Relaxed structures from a DFT study of these cases:
- the reaction SiMe3Cl → SiMe3* + Cl* (SiMe3Cl = chlorotrimethylsilane) on amorphous HfO2 with 6.7 OH per nm²
- chlorotrimethylsilane adsorbed on amorphous HfO2 with 6.7 OH per nm²
- the reaction O-H* + SiMe3Cl → O-SiMe3* + HCl (SiMe3Cl = chlorotrimethylsilane) on amorphous HfO2 with 6.7 OH per nm²

They can include metastable forms and reference structures, such as a clean host or a free molecule. Learned potentials proposed many of the starting structures, and made any amorphous part.

A slab (C3H22Hf28O63Si), relaxed in r2SCAN+rVV10 with the first 49 atoms held:
117
Lattice="11.0452 0 0 -0.3012 10.8186 0 0 0 32.5" pbc="T T F"
H 3.936 6.808 6
O 4.147 7.473 6.655
H 0.503 1.544 7.021
H 2.618 3.776 7.005
O 1.034 0.885 7.479
O 1.971 3.436 7.627
H 6.892 8.544 7.691
O 1.544 9.102 7.869
O 9.528 8.735 8.066
Hf 3.057 7.979 8.209
H 4.377 10.627 8.22
O 2.018 6.307 8.3
O 4.565 9.685 8.312
O 6.901 8.257 8.61
Hf -0.088 9.996 8.559
O 10.165 4.413 8.75
Hf 2.333 1.742 8.914
O 4.261 1.958 8.916
Hf 1.026 4.792 8.981
H 6.879 6.044 8.958
O 9.872 0.572 9.287
O 6.962 5.309 9.578
O 7.571 2.533 9.751
Hf 8.725 8.243 9.782
O 1.72 0.124 9.932
Hf 5.617 9.168 10.042
O 1.548 3.061 10.13
Hf 8.717 4.309 10.109
O 3.958 7.954 10.117
Hf 5.618 2.347 10.356
O 9.403 6.454 10.389
O 10.53 9.066 10.431
O 5.564 0.263 10.567
Hf 8.797 1.012 10.78
O 7.66 9.826 10.836
O 0.983 5.385 10.872
O 5.046 4.194 10.951
O 6.887 7.56 10.973
O 9.74 2.813 11.216
Hf 6.206 5.764 11.69
O 1.466 8.172 11.661
Hf 0.733 10.249 11.7
Hf -0.152 6.857 11.828
Hf 0.517 3.438 11.92
O 7.726 4.499 11.956
O 4.279 2.079 12.061
O 6.846 1.814 12.203
Hf 3.387 7.977 12.179
O 5.192 9.052 12.168
O 9.964 0.168 12.258
O 0.986 1.48 12.339
O 4.172 6.115 12.33
Hf 5.155 0.298 12.635
O 10.289 5.037 12.588
O 2.796 10.183 12.552
Hf 4.026 3.997 12.775
O 9.408 8.097 12.804
Hf 7.379 8.681 12.754
O 2.082 3.898 13.154
O 6.748 6.876 13.467
O 6.7 10.455 13.486
Hf 7.473 3.134 13.602
O 5.779 4.268 13.6
O 0.452 9.905 13.727
O 0.407 6.859 13.905
Hf 10.787 1.065 13.984
O -0.07 3.153 14.215
O 3.02 8.114 14.245
O 8.857 1.734 14.262
O 4.452 0.114 14.537
Hf 10.24 5.145 14.571
O 8.285 4.712 14.823
Hf 10.161 8.603 14.752
Hf 2.251 10.085 14.76
H 5.719 4.997 14.874
O 7.915 8.744 14.869
O 3.198 5.214 15.016
Hf 7.905 0.141 15.137
O 1.566 1.224 15.07
O 6.552 1.869 15.066
Hf 1.863 3.327 15.147
O 3.893 2.853 15.195
Hf 7.472 6.658 15.399
Hf 1.929 6.797 15.365
O 9.616 10.52 15.372
O 9.508 6.831 15.602
O 0.747 5.038 15.822
O 5.817 5.428 15.795
O 0.989 8.624 15.856
Hf 4.906 1.364 16.058
O 3.111 10.71 16.709
O 6.253 10.78 16.74
Hf 4.19 4.7 16.816
H 6.107 9.905 17.124
O 2.375 3.569 17.226
O 2.942 6.472 17.18
O 7.112 7.363 17.241
H 2.496 10.811 17.441
O 5.039 2.823 17.562
H 1.688 4.114 17.626
H 10.035 8.733 17.74
H 3.038 6.935 18.014
H 8.757 9.889 18.144
H 9.64 5.751 18.189
H 5.556 3.008 18.35
H 5.549 6.171 18.44
C 9.231 8.952 18.448
O 5.036 5.357 18.487
Si 7.999 7.553 18.61
H 8.213 5.124 19.034
C 8.911 5.963 18.977
H 9.709 9.136 19.415
H 6.251 8.867 19.796
H 9.452 6.015 19.926
C 6.837 7.97 20.018
H 6.14 7.16 20.243
H 7.403 8.173 20.931

A slab (C3H22Hf28O63Si), relaxed in r2SCAN+rVV10 with the first 49 atoms held:
117
Lattice="11.0452 0 0 -0.3012 10.8186 0 0 0 32.5" pbc="T T F"
H 3.936 6.808 6
O 4.146 7.474 6.655
H 0.503 1.544 7.021
H 2.618 3.776 7.005
O 1.034 0.885 7.479
O 1.971 3.436 7.627
H 6.892 8.544 7.691
O 1.544 9.102 7.87
O 9.528 8.735 8.066
Hf 3.057 7.979 8.209
H 4.377 10.627 8.22
O 2.018 6.307 8.3
O 4.565 9.685 8.312
O 6.901 8.256 8.61
Hf -0.088 9.996 8.558
O 10.165 4.413 8.75
Hf 2.333 1.742 8.914
O 4.261 1.958 8.916
Hf 1.026 4.792 8.981
H 6.879 6.044 8.958
O 9.872 0.572 9.287
O 6.962 5.309 9.578
O 7.57 2.533 9.751
Hf 8.725 8.243 9.782
O 1.72 0.124 9.932
Hf 5.617 9.168 10.042
O 1.548 3.061 10.13
Hf 8.717 4.309 10.109
O 3.958 7.954 10.117
Hf 5.618 2.347 10.356
O 9.403 6.454 10.39
O 10.53 9.066 10.431
O 5.564 0.263 10.567
Hf 8.797 1.012 10.78
O 7.66 9.826 10.836
O 0.983 5.385 10.872
O 5.046 4.194 10.951
O 6.887 7.56 10.973
O 9.74 2.813 11.216
Hf 6.206 5.764 11.69
O 1.466 8.172 11.661
Hf 0.732 10.249 11.7
Hf -0.152 6.857 11.828
Hf 0.517 3.438 11.92
O 7.726 4.499 11.956
O 4.279 2.08 12.061
O 6.846 1.814 12.203
Hf 3.387 7.977 12.179
O 5.192 9.052 12.168
O 9.962 0.167 12.259
O 0.985 1.479 12.339
O 4.171 6.115 12.329
Hf 5.153 0.299 12.635
O 10.291 5.036 12.589
O 2.796 10.183 12.552
Hf 4.025 4 12.772
O 9.408 8.096 12.803
Hf 7.38 8.683 12.753
O 2.083 3.89 13.155
O 6.746 6.877 13.466
O 6.698 10.456 13.486
Hf 7.472 3.133 13.604
O 5.776 4.263 13.601
O 0.451 9.905 13.727
O 0.406 6.86 13.906
Hf 10.788 1.065 13.985
O -0.07 3.153 14.221
O 3.022 8.113 14.243
O 8.857 1.734 14.261
O 4.45 0.119 14.537
Hf 10.239 5.146 14.574
O 8.284 4.712 14.821
Hf 10.161 8.602 14.752
Hf 2.251 10.086 14.76
H 5.721 4.989 14.876
O 7.917 8.745 14.864
O 3.197 5.208 15.014
Hf 7.906 0.14 15.135
O 1.568 1.223 15.07
O 6.555 1.867 15.073
O 3.894 2.852 15.22
Hf 1.864 3.328 15.152
Hf 7.468 6.659 15.396
Hf 1.932 6.797 15.365
O 9.617 10.521 15.373
O 9.503 6.831 15.604
O 0.747 5.041 15.823
O 5.819 5.42 15.797
O 0.991 8.622 15.856
Hf 4.91 1.357 16.067
O 3.113 10.701 16.71
O 6.253 10.765 16.738
Hf 4.193 4.69 16.815
H 6.106 9.886 17.109
O 2.37 3.573 17.232
O 2.956 6.474 17.173
O 7.087 7.387 17.225
H 2.498 10.795 17.443
O 5.038 2.811 17.574
H 1.685 4.119 17.635
H 10.047 8.664 17.751
H 3.054 6.934 18.008
H 8.814 9.886 18.094
H 9.479 5.692 18.258
H 5.549 2.991 18.367
H 5.546 6.164 18.434
C 9.239 8.939 18.435
O 5.038 5.348 18.488
Si 7.946 7.597 18.609
C 8.783 5.985 19.05
H 8.04 5.19 19.163
H 9.703 9.129 19.407
H 6.231 9.033 19.696
H 9.348 6.054 19.983
C 6.761 8.114 19.963
H 6.014 7.347 20.18
H 7.302 8.313 20.891
